Relaxed point defects in BiTa2O6F (Imma)

Each is one defect in a periodic cell, named by the atoms that it adds and removes. Nearby atoms may have rearranged, and its site needn't be the most stable one. Unless it was free, the lattice is the bulk crystal's, which may come from another functional.

One interstitial Na atom (Bi8F8NaO48Ta16, charge +1), loosely relaxed in r2SCAN:
81
Lattice="-7.3048 7.5104 0 -7.3048 -7.5104 0 -7.3048 0 10.4229" pbc="T T T"
Ta -3.672 -3.669 0.036
Bi -7.591 3.777 0.038
Ta -10.975 -3.644 0.065
O -10.944 -1.82 0.573
O -3.716 -1.831 0.606
O -9.36 -4.202 1.202
F -7.336 -1.851 1.193
O -9.355 0.501 1.156
O -2.083 0.53 1.172
O -9.388 3.279 1.216
F -7.748 5.661 1.217
O -12.247 0.518 1.336
O -4.961 0.449 1.361
O -4.926 3.292 1.403
O -12.257 3.356 1.419
O -7.223 -5.614 1.792
O -7.22 1.894 1.788
Na -5.459 -1.85 2.43
Ta -9.114 -5.616 2.634
Ta -12.768 1.875 2.572
Ta -9.112 1.869 2.632
Ta -5.464 1.874 2.574
O -10.876 -5.622 3.388
O -10.874 1.839 3.381
O -15.885 0.471 3.802
O -8.55 0.45 3.796
O -8.57 -4.238 3.851
O -8.587 3.246 3.855
O -13.036 -4.289 4.027
F -11.397 -1.901 3.987
O -5.688 0.425 3.977
O -13.041 0.488 3.984
O -12.993 3.281 4.023
F -11.292 5.612 4.041
O -14.607 -1.923 4.649
O -7.222 -1.915 4.611
Bi -11.243 -3.758 5.205
Ta -14.635 -0.084 5.156
Ta -7.309 -0.069 5.177
Bi -11.241 -0.02 5.169
Ta -7.327 3.679 5.249
Bi -3.902 0.02 5.284
Ta -14.614 3.672 5.256
Bi -11.21 3.714 5.308
O -14.589 1.84 5.754
O -7.284 1.829 5.757
F -11.357 -5.626 6.442
O -13.036 -3.28 6.415
O -13.032 -0.514 6.372
O -5.718 -0.5 6.407
F -11.361 1.825 6.433
O -13.024 4.219 6.448
O -15.941 -0.485 6.526
O -8.593 -0.507 6.544
O -15.918 -3.307 6.587
O -8.565 -3.281 6.6
O -10.883 -1.891 7.01
O -10.893 5.615 7.01
Ta -16.427 -1.874 7.765
Ta -12.769 -1.877 7.838
Ta -9.122 -1.878 7.776
Ta -12.787 5.634 7.866
O -14.544 -1.864 8.565
O -14.545 5.661 8.624
O -19.525 -0.46 9.024
O -12.245 -0.454 9.018
O -12.257 -3.254 9.073
O -12.254 4.267 9.095
F -15.033 -5.637 9.181
O -16.7 -3.232 9.225
O -16.695 -0.467 9.181
O -9.402 -0.482 9.211
F -15.022 1.938 9.191
O -16.692 4.289 9.255
O -18.268 1.935 9.873
O -10.972 1.93 9.876
Bi -14.89 0.062 10.34
Bi -14.896 -3.782 10.362
Bi -7.599 0.004 10.421
Ta -18.277 0.097 10.375
Ta -10.98 0.11 10.358

One interstitial Na atom (Bi8F8NaO48Ta16, charge -1), loosely relaxed in r2SCAN:
81
Lattice="-7.3048 7.5104 0 -7.3048 -7.5104 0 -7.3048 0 10.4229" pbc="T T T"
Bi -7.649 0.044 0.019
Ta -11.085 0.116 0.026
Ta -10.957 -3.633 0.073
Ta -3.743 -3.649 0.065
O -10.968 -1.8 0.594
O -3.593 -1.811 0.645
O -9.332 -4.163 1.244
F -7.669 -1.867 1.167
O -2.068 0.504 1.193
O -9.431 0.554 1.19
F -7.652 5.683 1.2
O -4.989 0.514 1.284
O -12.349 0.558 1.347
O -9.42 3.37 1.27
O -5.089 -4.12 1.39
O -4.969 3.326 1.366
O -7.266 -5.728 1.469
O -7.265 1.903 1.863
Ta -5.421 1.882 2.549
Ta -12.972 2.006 2.615
Na -9.327 5.799 2.593
Ta -8.889 -5.505 2.665
Ta -9.165 1.914 2.676
O -10.965 1.814 3.315
O -10.882 -5.642 3.359
O -15.991 0.391 3.774
F -11.259 -1.897 3.854
O -13.1 0.472 3.938
O -8.671 0.471 3.855
O -8.704 3.303 3.918
O -13.076 -4.259 4.01
O -5.742 0.46 3.972
F -11 5.587 4.032
O -9.062 -4.122 4.077
O -12.86 3.318 4.115
O -7.289 -1.928 4.535
O -14.683 -1.908 4.586
Ta -7.327 -3.899 5.024
Bi -11.275 0.007 5.032
Bi -11.125 -3.766 5.072
Ta -14.673 -0.082 5.129
Ta -7.341 -0.122 5.136
Bi -3.942 0.071 5.189
Ta -7.307 3.661 5.298
Bi -11.173 3.751 5.432
O -14.629 1.843 5.719
O -7.322 1.827 5.739
O -13.062 -0.513 6.326
F -11.252 -5.611 6.403
O -5.749 -0.502 6.385
F -11.307 1.771 6.423
O -13.088 4.248 6.427
O -13.162 -3.252 6.485
O -8.56 -3.289 6.515
O -8.567 -0.537 6.546
O -15.966 -0.447 6.519
O -15.932 -3.254 6.605
O -10.904 -1.922 7.007
O -10.908 5.631 7.06
Ta -9.116 -1.967 7.722
Ta -16.422 -1.807 7.798
Ta -12.756 -1.831 7.801
Ta -12.806 5.622 7.841
O -14.549 -1.783 8.582
O -14.564 5.547 8.614
O -12.199 -0.434 9.006
F -15.037 -5.578 9.073
O -12.31 -3.199 9.12
O -19.616 -0.446 9.056
O -12.221 4.275 9.085
O -16.697 -3.197 9.237
O -9.416 -0.495 9.154
O -16.742 -0.435 9.217
F -15.016 1.915 9.193
O -16.742 4.244 9.236
O -18.302 1.969 9.913
O -10.902 1.963 9.881
Bi -14.857 -3.726 10.329
Bi -7.579 0.081 10.302
Ta -10.932 0.125 10.36
Bi -14.928 3.763 10.401

N in place of one O atom (Bi8F8NO47Ta16, charge -1), loosely relaxed in r2SCAN:
80
Lattice="-7.3048 7.5104 0 -7.3048 -7.5104 0 -7.3048 0 10.4229" pbc="T T T"
Ta -10.934 -0.084 0.013
Ta -3.646 -0.082 0.031
Bi -7.04 -0.047 0.03
Bi -7.034 -3.858 0.095
Bi -14.346 0.043 0.116
O -10.955 -1.934 0.535
O -3.646 -1.931 0.538
O -5.172 -4.246 1.193
O -12.481 0.43 1.244
O -5.241 0.459 1.219
O -5.252 3.233 1.166
F -6.951 5.598 1.249
F -6.949 -1.922 1.253
O -9.603 3.253 1.285
O -9.722 -4.255 1.358
O -9.646 0.438 1.36
O -2.427 0.441 1.415
N -7.365 -5.651 1.693
O -7.375 1.848 1.83
Ta -9.091 -5.644 2.545
Ta -9.162 1.863 2.542
Ta -12.858 1.866 2.627
Ta -5.48 1.87 2.638
O -11.045 -5.619 3.438
O -11.022 1.925 3.353
O -13.313 3.307 3.824
O -6.027 3.309 3.796
O -13.258 0.502 3.918
O -6.021 0.503 3.87
O -8.867 -4.223 3.973
F -10.567 -1.853 3.972
O -16.17 0.523 4.031
O -8.905 0.519 4.023
O -8.878 3.301 3.951
F -10.565 5.675 3.959
O -14.608 -1.808 4.637
O -7.314 -1.812 4.641
Bi -10.666 -3.76 5.148
Ta -14.604 -3.635 5.119
Bi -10.696 3.763 5.113
Ta -7.278 -3.633 5.157
Bi -17.964 0.027 5.198
Bi -10.71 0.001 5.203
Ta -14.575 0.118 5.298
Ta -7.308 0.12 5.258
O -14.616 1.944 5.785
O -7.334 1.945 5.752
O -8.914 4.28 6.342
F -10.543 -5.602 6.405
O -8.888 -3.226 6.361
O -16.18 -0.469 6.419
O -8.909 -0.459 6.413
F -10.605 1.913 6.364
O -13.344 -3.26 6.539
O -13.299 4.267 6.533
O -13.31 -0.452 6.613
O -6.065 -0.442 6.619
O -11.049 -1.865 7.011
O -11.046 5.679 7.008
Ta -16.461 -1.904 7.83
Ta -12.81 -1.927 7.796
Ta -9.155 -1.869 7.835
Ta -12.807 5.655 7.791
O -14.699 -1.877 8.565
O -14.697 5.584 8.568
O -17.002 -3.32 8.998
O -9.678 -3.305 8.993
O -16.969 -0.511 9.051
O -9.671 -0.495 9.066
F -14.177 -5.671 9.21
O -12.524 -3.303 9.191
O -19.834 -0.516 9.241
O -12.554 4.228 9.2
O -12.556 -0.538 9.254
F -14.241 1.842 9.254
O -18.27 1.823 9.853
O -10.974 1.822 9.853
Ta -18.234 3.675 10.363
Ta -10.955 3.674 10.374
Bi -14.352 3.758 10.413

N in place of one O atom (Bi8F8NO47Ta16, charge +1), loosely relaxed in r2SCAN:
80
Lattice="-7.3048 7.5104 0 -7.3048 -7.5104 0 -7.3048 0 10.4229" pbc="T T T"
Bi -0.27 -0.104 -0.001
Ta -3.631 -0.217 0.099
Bi -7.591 -0.09 0.103
Ta -10.998 -0.219 0.208
O -10.973 -2.039 0.621
O -3.616 -2.038 0.555
O -9.392 -4.334 1.155
O -5.081 -4.224 1.204
F -7.712 -2.012 1.239
O -9.386 3.17 1.153
O -5.03 3.182 1.243
F -7.694 5.515 1.186
O -9.394 0.382 1.321
O -2.053 0.393 1.257
O -4.914 0.375 1.434
O -12.213 0.406 1.608
O -7.234 -5.681 1.785
O -7.239 1.802 1.836
Ta -12.753 1.987 2.541
Ta -9.098 -5.662 2.629
Ta -5.443 1.834 2.553
Ta -9.118 1.864 2.655
O -10.88 -5.481 3.317
O -10.894 1.959 3.375
O -8.466 -4.245 3.776
O -8.593 3.304 3.836
O -12.921 3.58 3.823
O -13.084 -4.197 3.932
F -11.646 -1.483 4.04
O -16.07 0.51 4.001
O -8.603 0.562 3.964
O -5.693 0.601 4.13
F -11.177 5.924 4.082
N -13.274 1.079 4.391
O -14.606 -1.854 4.512
O -7.269 -1.728 4.526
Bi -11.278 -3.507 4.975
Ta -7.208 -3.499 5.01
Bi -11.154 3.947 5.11
Ta -14.746 -0.162 5.213
Ta -7.322 3.751 5.2
Ta -7.311 0.124 5.309
Bi -11.214 -7.322 5.419
Bi -11.372 0.268 5.421
O -14.024 1.834 5.4
O -7.307 1.963 5.874
F -11.25 -5.267 6.332
O -13.025 -3.175 6.301
O -12.983 4.384 6.302
O -8.452 -3.307 6.477
O -15.884 -3.157 6.523
O -13.135 -0.495 6.49
O -5.74 -0.405 6.523
F -11.26 2.193 6.51
O -8.524 -0.521 6.628
O -15.926 -0.362 6.688
O -10.863 -1.903 7.033
O -10.866 5.73 7.077
Ta -9.087 -1.984 7.75
Ta -16.416 -1.874 7.87
Ta -12.745 -1.912 7.866
Ta -12.748 5.625 7.893
O -14.525 -1.894 8.627
O -14.523 5.531 8.624
O -12.252 -3.403 8.972
O -12.203 4.146 8.967
O -12.198 -0.574 9.099
O -16.695 4.101 9.129
F -15.032 -5.737 9.218
O -16.7 -3.331 9.174
O -19.601 -0.569 9.215
F -14.993 1.732 9.249
O -9.359 -0.638 9.25
O -16.712 -0.581 9.357
O -18.289 1.708 9.936
O -10.92 1.721 9.868
Ta -10.981 3.534 10.328
Ta -18.273 3.551 10.297
Bi -14.874 -3.847 10.409
Bi -14.878 3.656 10.393

N in place of one O atom (Bi8F8NO47Ta16, atomic moments summing to 0.7 μB), loosely relaxed in r2SCAN:
80
Lattice="-7.3048 7.5104 0 -7.3048 -7.5104 0 -7.3048 0 10.4229" pbc="T T T"
Ta -3.682 -3.597 0.033
Bi -7.583 -4.372 0.187
O -11.045 -1.801 0.58
O -3.651 -1.75 0.574
F -8.552 -6.595 0.884
F -7.256 -2.385 0.865
O -5.614 0.509 0.954
O -9.417 0.548 1.115
O -9.37 3.324 1.101
O -9.465 -4.178 1.219
O -12.313 0.533 1.293
O -12.281 3.303 1.297
F -7.378 5.378 1.27
O -4.922 3.411 1.4
O -3.509 0.865 1.816
O -7.191 2.069 1.959
N -7.272 -5.222 2.227
Ta -5.266 1.753 2.462
Ta -8.988 1.876 2.456
Bi -12.935 -2.113 2.635
Ta -12.627 1.883 2.602
Ta -9.275 -5.661 2.652
O -10.816 1.975 3.374
O -13.193 -4.098 3.723
O -15.984 0.403 3.739
O -8.622 0.463 3.742
O -10.982 -5.421 3.771
O -5.726 0.442 3.841
O -12.973 0.383 3.904
O -8.775 3.331 3.895
F -10.943 5.648 3.909
F -11.045 -1.983 4.045
O -12.969 3.282 4.035
O -8.855 -4.25 4.051
O -14.387 -1.874 4.37
O -7.275 -1.926 4.491
Ta -7.32 -0.108 5.011
Bi -10.712 3.731 5.011
Ta -14.654 -0.005 5.135
Bi -3.881 -0.037 5.217
Ta -7.238 3.64 5.155
Ta -14.477 3.738 5.2
Bi -10.568 -3.876 5.437
Bi -11.184 0.004 5.351
O -7.175 1.845 5.616
O -14.598 1.828 5.652
O -15.978 -0.568 6.347
O -5.778 -0.485 6.305
O -13.079 -0.446 6.368
O -8.648 -0.404 6.404
F -11.071 1.913 6.406
O -8.735 4.219 6.355
O -13.22 -3.269 6.463
O -8.703 -3.205 6.472
O -13.256 4.254 6.532
F -10.707 -5.784 6.573
O -10.958 5.644 6.93
O -10.934 -1.746 6.988
Ta -16.472 -1.922 7.742
Ta -12.787 -1.932 7.755
Ta -9.105 -1.647 7.815
Ta -12.795 5.703 7.812
O -14.614 -1.807 8.376
O -14.607 5.68 8.502
O -12.251 -3.215 9.042
O -16.875 -0.522 9.028
O -19.583 -0.386 8.964
O -9.751 -0.372 9.042
O -16.773 -3.283 9.111
O -12.538 -0.449 9.116
O -12.364 4.312 9.088
O -16.762 4.352 9.128
F -14.85 1.703 9.218
O -18.267 1.983 9.811
O -11.018 1.965 9.832
Bi -14.923 3.767 10.143
Bi -14.673 -0.241 10.257
Ta -11.132 0.12 10.339
Ta -18.289 0.161 10.271
Ta -18.269 -3.626 10.352

N in place of one O atom (Bi8F8NO47Ta16, charge +2, atomic moments summing to 0.7 μB), loosely relaxed in r2SCAN:
80
Lattice="-7.3048 7.5104 0 -7.3048 -7.5104 0 -7.3048 0 10.4229" pbc="T T T"
Bi -0.224 0.074 0.007
Bi -7.63 3.788 0.038
Bi -7.548 -3.718 0.062
Ta -11.059 -0.142 0.141
Ta -3.761 -3.513 0.246
O -11.501 1.909 0.285
O -10.885 -1.905 0.659
O -3.588 -1.734 0.678
O -9.401 0.523 1.131
O -2.056 0.551 1.132
O -9.369 -4.218 1.193
F -7.787 -1.781 1.165
O -4.978 0.539 1.238
O -9.404 3.325 1.208
F -7.816 5.688 1.153
O -4.967 3.296 1.295
O -12.571 0.011 1.387
O -5.213 -3.729 1.523
O -7.184 -5.601 1.595
O -7.24 1.902 1.766
Ta -12.557 1.87 2.054
Ta -5.427 1.895 2.519
Ta -9.011 -5.618 2.629
Ta -9.074 1.881 2.642
O -10.898 1.872 3.123
O -10.841 -5.645 3.275
O -8.64 0.442 3.835
O -15.783 0.465 3.776
O -8.489 -4.277 3.863
O -5.745 0.449 3.904
O -8.656 3.251 3.919
O -13.039 -4.262 3.975
N -13.184 1.131 3.952
O -13.181 2.484 4.023
F -11.308 -1.741 4.099
F -11.264 5.448 4.097
O -7.231 -1.987 4.668
O -14.528 -1.903 4.685
Bi -11.231 -3.732 5.147
Ta -7.289 -0.171 5.115
Bi -3.927 -0.031 5.082
Ta -14.6 -0.102 5.225
Ta -7.281 3.625 5.283
Ta -14.636 3.583 5.404
Bi -10.878 -0.039 5.472
Bi -10.832 3.766 5.489
O -7.267 1.81 5.738
O -14.674 1.806 5.967
F -11.293 -5.659 6.273
O -12.95 -0.47 6.342
O -5.695 -0.511 6.347
O -13.006 -3.311 6.431
O -8.725 -0.517 6.423
O -12.975 4.165 6.367
O -15.991 -0.471 6.487
O -8.71 4.198 6.504
O -8.671 -3.352 6.585
F -10.975 1.855 6.675
O -10.859 -1.847 6.947
O -10.857 5.543 6.95
Ta -12.717 -1.872 7.823
Ta -9.099 -1.916 7.849
Ta -16.399 -1.802 7.826
Ta -12.719 5.624 7.791
O -14.527 -1.825 8.449
O -14.526 5.618 8.442
O -19.456 -0.489 9.01
O -12.174 -0.475 9
O -12.173 -3.21 9.108
O -9.389 -0.483 9.147
O -12.212 4.285 9.052
F -15.033 -5.556 9.233
O -16.689 -3.191 9.205
O -16.77 -0.456 9.191
F -15.226 1.949 9.241
O -16.774 4.296 9.262
O -10.907 1.933 9.764
Bi -14.925 0.079 10.401
Ta -10.931 0.12 10.356
Ta -10.934 3.742 10.398

N in place of one O atom (Bi8F8NO47Ta16, charge +3), loosely relaxed in r2SCAN:
80
Lattice="-7.3048 7.5104 0 -7.3048 -7.5104 0 -7.3048 0 10.4229" pbc="T T T"
Ta -3.89 -0.069 0.09
F -7.216 -2.44 0.668
O -11.092 -1.966 0.686
O -3.829 -1.934 0.654
O -9.089 -4.368 0.837
F -7.67 -6.779 0.957
O -5.324 -4.447 1.096
O -5.623 0.409 1.119
O -9.529 3.253 1.132
F -7.033 5.358 1.107
O -9.403 0.486 1.174
O -12.236 0.31 1.444
O -11.389 -4.356 1.806
O -3.356 0.714 1.84
O -7.17 2.05 1.983
N -7.57 -6.076 2.294
Bi -12.567 -1.702 2.364
Ta -8.989 1.898 2.449
Ta -9.508 -5.27 2.511
Ta -5.246 1.657 2.612
Ta -12.695 1.933 2.646
O -15.583 0.703 3.19
O -10.903 2.004 3.321
O -5.839 3.293 3.71
O -8.99 -4.019 3.829
O -13.359 3.266 3.787
O -8.765 3.395 3.815
O -10.932 -5.669 4.004
F -10.81 -1.671 3.952
O -12.99 0.428 3.963
O -5.738 0.411 3.985
O -8.829 0.568 3.965
F -10.505 6.147 4.133
O -14.481 -1.791 4.432
O -7.353 -1.81 4.584
Bi -10.565 4.027 4.942
Ta -7.172 3.764 5.003
Ta -7.335 -3.668 5.199
Ta -14.516 0.028 5.19
Ta -7.297 0.006 5.208
Bi -10.677 0.277 5.202
Bi -10.756 -3.701 5.356
O -14.847 1.894 5.521
Bi -11.198 -7.305 5.552
O -7.21 1.943 5.643
O -8.785 4.329 6.227
O -16.159 -0.443 6.276
F -10.6 2.2 6.253
O -13.188 -3.19 6.372
O -8.862 -3.172 6.421
O -5.982 -0.503 6.549
O -8.806 -0.341 6.492
O -13.324 4.208 6.48
O -13.315 -0.364 6.559
F -10.849 -5.39 6.747
O -11.001 -1.764 7.044
O -11.038 5.526 7.02
Ta -16.495 -1.809 7.609
Ta -12.816 -1.866 7.732
Ta -9.211 -1.683 7.886
Ta -12.856 5.547 7.892
O -14.698 -2.062 8.401
O -14.71 5.493 8.52
O -16.833 -3.356 8.995
O -12.416 -3.297 9.021
O -9.643 -3.22 9.132
O -19.598 -0.566 9.063
O -16.882 -0.575 9.059
O -12.617 -0.546 9.218
O -9.772 -0.472 9.231
F -14.787 1.694 9.229
O -12.45 4.169 9.222
Bi -14.806 -4.058 9.785
O -18.326 1.846 9.826
O -11.137 1.834 9.882
Bi -15.04 3.746 10.134
Bi -14.683 -0.22 10.337
Ta -18.282 0.052 10.307
Ta -10.904 3.662 10.283
Ta -11.158 -3.744 10.4

One Ta vacancy (Bi8F8O48Ta15, net moment 1 μB), relaxed in r2SCAN:
79
Lattice="-7.3048 7.5104 0 -7.3048 -7.5104 0 21.9143 0 10.4229" pbc="T T T"
Bi -7.07 3.875 0.005
Ta -3.695 -3.765 0.15
Ta -3.657 3.81 0.108
Bi -7.001 -3.76 0.32
Bi -7.479 0.046 0.346
O -3.531 -1.835 0.504
O -11.025 -1.834 0.671
F 0.133 -1.701 1.117
O -2.113 0.487 1.119
O -5.133 0.417 1.211
O -2.259 -4.292 1.327
O -5.166 -3.761 1.311
O -9.509 0.43 1.298
O -5.249 3.234 1.267
O -2.396 3.27 1.423
F -7.465 -1.847 1.508
O 0.001 1.952 1.613
O 1.97 0.105 2.024
O -7.336 1.614 1.987
Ta -1.635 1.862 2.529
Ta -5.479 1.78 2.606
Ta -2.017 -5.648 2.682
O 1.682 0.105 3.188
O -3.621 1.614 3.224
O 3.652 1.952 3.598
F -3.492 -1.847 3.703
O -1.256 -4.24 3.789
O 1.597 -4.277 3.945
O -1.448 0.43 3.913
O -1.393 3.218 3.884
O 1.513 3.75 3.901
O 1.481 -7.093 4
F 3.519 -1.701 4.095
O 5.765 0.487 4.092
O 0.068 -1.834 4.54
O 7.184 -1.835 4.707
Bi -3.478 0.046 4.865
Bi 3.348 3.751 4.891
Ta 0.004 -3.7 5.103
Ta 0.043 3.745 5.062
Bi 3.418 -3.635 5.206
Ta 7.348 0.096 5.31
Ta -0.068 -0.075 5.37
Bi 3.994 0.114 5.441
O 0.319 1.793 5.419
O 7.327 1.939 5.763
F 10.914 1.86 6.192
O 1.436 -0.522 6.434
F 3.785 2.074 6.44
O 8.874 4.238 6.355
O 5.978 -3.367 6.512
O 8.76 -3.295 6.506
O 5.833 -0.496 6.53
O 13.132 -0.423 6.505
O 5.998 4.286 6.464
O 8.604 -0.489 6.634
O 3.677 -1.949 7.02
O 10.962 -1.848 7.139
Ta 5.479 -2.109 7.817
Ta 12.783 -2.025 7.817
Ta 9.144 -1.921 7.784
Ta 9.118 5.589 7.85
O 14.604 -1.848 8.495
O 7.281 -1.949 8.614
O 16.963 -0.489 9
O 5.125 -0.496 9.105
O 12.435 -0.423 9.129
O 12.284 4.143 9.123
O 9.502 4.216 9.128
O 12.264 -3.224 9.17
O 9.521 -0.522 9.2
F 7.172 2.074 9.194
O 9.388 -3.272 9.279
F 14.653 1.86 9.442
O 18.24 1.939 9.871
Bi 6.963 0.114 10.193
O 10.638 1.793 10.215
Ta 11.025 -0.075 10.264
Ta 18.219 0.096 10.325

One interstitial Ru atom (Bi8F8O48RuTa16, charge +2), loosely relaxed in r2SCAN:
81
Lattice="-7.3048 7.5104 0 -7.3048 -7.5104 0 -7.3048 0 10.4229" pbc="T T T"
Ta -3.678 -3.513 0.139
Bi -7.641 3.879 0.108
Ta -10.81 -3.496 0.175
O -10.946 -1.717 0.655
O -3.43 -1.68 0.797
O -2.1 0.741 0.97
F -7.54 -1.718 1.064
O -9.353 0.597 1.078
O -9.095 -4.002 1.155
O -12.394 0.591 1.152
F -7.766 5.852 1.189
O -4.991 0.34 1.261
O -9.411 3.338 1.297
O -5.068 -4.1 1.365
O -11.281 -4.594 1.888
O -7.102 1.967 1.896
O -7.346 -5.56 1.986
Ru -3.222 -0.259 2.362
Ta -9.321 -5.418 2.524
Ta -12.836 1.884 2.493
Ta -9.082 1.85 2.639
Ta -5.361 1.681 2.713
O -10.917 1.833 3.274
O -15.967 0.198 3.465
O -10.812 -6.126 3.753
O -13.095 0.402 3.844
O -8.635 0.383 3.787
O -8.833 -4.248 3.949
O -8.657 3.18 3.946
F -11.285 5.946 3.88
F -11.386 -1.969 4.02
O -5.774 0.374 4.035
O -13.086 3.197 4.041
O -12.993 -4.39 4.053
O -14.598 -2.068 4.567
O -7.338 -2.056 4.624
Ta -14.747 -0.243 4.861
Bi -11.309 -0.005 5.041
Ta -7.371 -0.25 5.132
Bi -11.333 3.801 5.155
Bi -11.239 -3.773 5.301
Ta -14.696 3.527 5.269
Ta -7.322 3.508 5.299
Bi -11.264 -7.476 5.628
O -14.749 1.681 5.585
O -7.295 1.711 5.775
F -11.283 1.942 6.242
O -16.067 -0.604 6.323
O -13.097 -0.556 6.253
O -13.074 -3.329 6.475
O -8.694 -0.572 6.489
O -5.882 -0.649 6.479
O -13.092 4.114 6.497
O -15.862 -3.364 6.644
F -11.443 -5.569 6.668
O -8.59 -3.384 6.665
O -10.916 -1.968 7.001
O -10.945 5.493 7.106
Ta -16.414 -1.888 7.71
Ta -12.801 -1.807 7.725
Ta -9.145 -1.917 7.76
Ta -12.801 5.492 7.94
O -14.557 -1.804 8.536
O -14.591 5.673 8.654
O -12.279 -0.306 8.853
O -19.501 -0.457 8.961
O -16.725 -0.395 9.082
O -9.452 -0.394 9.092
F -15.031 -5.492 9.185
O -12.231 -3.003 9.202
F -15.038 2.111 9.201
O -16.723 -3.14 9.28
O -16.722 4.357 9.315
O -12.359 4.314 9.384
O -11.068 2.087 9.799
O -18.278 2.076 9.89
Ta -11.015 0.296 10.115
Bi -7.56 0.075 10.249
Bi -14.909 0.128 10.251
Ta -18.282 0.234 10.275
Bi -14.662 -3.61 10.35

One interstitial Ru atom (Bi8F8O48RuTa16, charge +4, atomic moments summing to 1.9 μB), loosely relaxed in r2SCAN:
81
Lattice="-7.3048 7.5104 0 -7.3048 -7.5104 0 -7.3048 0 10.4229" pbc="T T T"
Ta -10.994 -3.644 0.044
Ta -10.986 -0.06 0.023
Bi -0.298 -0.012 0.042
Bi -7.6 3.818 0.072
O -3.67 -1.855 0.717
O -10.992 -1.849 0.695
F -6.764 -1.84 1.077
O -9.358 0.491 1.136
O -2.109 0.593 1.134
O -9.368 -4.207 1.166
O -9.417 3.205 1.162
F -7.867 5.667 1.242
O -12.163 0.674 1.346
O -4.867 3.131 1.371
O -4.877 -3.928 1.497
O -4.869 0.219 1.471
O -7.189 -5.55 1.771
O -7.188 1.824 1.771
Ru -4.977 -1.853 1.928
Ta -9.106 -5.586 2.649
Ta -5.47 1.847 2.647
Ta -12.777 1.932 2.646
Ta -9.106 1.857 2.645
O -10.861 -5.707 3.42
O -10.863 1.946 3.422
F -11.11 5.633 3.544
O -15.793 0.478 3.727
O -8.619 0.427 3.821
O -8.487 3.242 3.781
O -8.609 -4.218 3.874
O -13.012 -4.325 4.018
F -11.42 -1.885 4.05
O -5.721 0.365 3.972
O -13.018 0.539 3.975
O -13.021 3.352 4.021
O -7.258 -1.92 4.647
O -14.572 -1.926 4.667
Ta -14.633 -0.102 5.143
Bi -11.23 -3.737 5.238
Ta -7.343 -0.094 5.177
Bi -11.224 -0.005 5.198
Bi -3.933 0.005 5.283
Ta -14.638 3.658 5.293
Ta -7.331 3.66 5.269
Bi -11.236 3.757 5.297
O -7.286 1.824 5.749
O -14.586 1.837 5.75
F -11.316 -5.695 6.407
O -13.045 -3.299 6.437
O -13.033 -0.491 6.392
O -5.756 -0.485 6.442
F -11.309 1.931 6.398
O -16.007 -0.471 6.468
O -13.055 4.216 6.48
O -8.699 4.191 6.526
O -8.618 -3.3 6.623
O -8.653 -0.484 6.553
O -10.91 -1.9 7.041
O -10.944 5.634 7.042
Ta -16.448 -1.865 7.709
Ta -12.784 -1.862 7.836
Ta -9.13 -1.866 7.76
Ta -12.83 5.645 7.871
O -14.582 -1.864 8.505
O -14.595 5.659 8.647
O -12.292 -3.238 9.126
O -19.599 -0.499 9.125
O -12.271 -0.481 9.093
F -15.094 -5.674 9.158
O -16.762 -3.219 9.204
O -16.757 -0.492 9.173
O -9.446 -0.497 9.247
F -15.093 1.992 9.159
O -12.318 4.293 9.159
O -16.752 4.3 9.281
O -18.296 1.835 9.715
O -11.007 1.972 9.723
Bi -14.941 0.145 10.247
Bi -14.947 -3.844 10.273
Ta -10.945 0.252 10.272
Ta -18.255 3.552 10.285

One interstitial Ru atom (Bi8F8O48RuTa16), loosely relaxed in r2SCAN:
81
Lattice="-7.3048 7.5104 0 -7.3048 -7.5104 0 -7.3048 0 10.4229" pbc="T T T"
Bi -7.58 -3.674 0.032
Ta -3.742 -3.504 0.079
Ta -10.975 -3.523 0.151
O -10.946 -1.708 0.611
O -3.66 -1.702 0.576
O -9.336 0.627 1.106
O -2.063 0.589 1.132
F -7.702 -1.744 1.155
O -9.417 3.358 1.2
F -7.679 5.735 1.159
O -9.38 -4.168 1.257
O -4.897 0.607 1.357
O -12.053 0.608 1.49
O -12.275 3.418 1.464
O -4.893 3.402 1.507
O -7.19 2.019 1.714
O -7.201 -5.629 1.756
Ta -9.113 -5.611 2.634
Ta -5.472 1.941 2.592
Ta -12.785 1.969 2.622
Ta -9.089 1.962 2.588
O -10.859 -5.577 3.44
O -10.828 2.003 3.499
O -8.33 0.438 3.577
F -10.37 -2.698 3.738
O -8.372 -4.36 3.835
O -16.036 0.422 3.842
O -8.451 3.284 3.784
O -13.275 0.503 3.876
O -5.653 0.448 3.967
O -12.987 -4.293 4.135
F -11.17 5.29 4.15
O -12.98 3.183 4.195
Bi -11.627 -0.93 4.459
O -7.27 -1.952 4.697
O -14.611 -1.924 4.686
Ru -9.833 0.777 5.003
Bi -3.817 -0.201 5.104
Ta -7.214 -0.084 5.117
Ta -14.72 -0.013 5.212
Ta -14.618 -3.779 5.289
Ta -14.616 3.687 5.344
Bi -11.201 -4.018 5.407
Bi -11.244 3.507 5.503
O -7.389 1.803 5.728
O -14.68 1.814 5.875
O -13.192 -0.55 6.396
O -5.7 -0.551 6.36
O -8.768 -0.417 6.406
F -11.213 1.419 6.415
F -11.214 -5.96 6.484
O -13.092 -3.333 6.529
O -16.118 -0.505 6.467
O -15.946 -3.303 6.617
O -8.668 -3.266 6.589
O -13.097 4.156 6.591
O -10.948 -1.95 7.048
O -10.933 5.561 7.114
Ta -9.172 -1.785 7.736
Ta -16.435 -1.867 7.804
Ta -12.786 -1.79 7.819
Ta -12.771 5.682 7.912
O -14.604 5.742 8.501
O -14.587 -1.777 8.586
O -12.278 -0.371 9.024
O -19.62 -0.379 9.091
O -9.417 -0.364 9.142
F -15.107 1.988 9.147
F -15.023 -5.51 9.192
O -12.397 -3.159 9.192
O -16.729 -0.393 9.17
O -16.774 4.39 9.227
O -12.341 4.358 9.226
O -16.712 -3.168 9.292
O -18.329 2.04 9.859
O -10.988 2.053 9.868
Bi -14.89 0.095 10.326
Ta -18.269 0.237 10.347
Ta -10.985 0.232 10.318
Bi -7.609 0.099 10.362
Bi -14.961 3.836 10.388
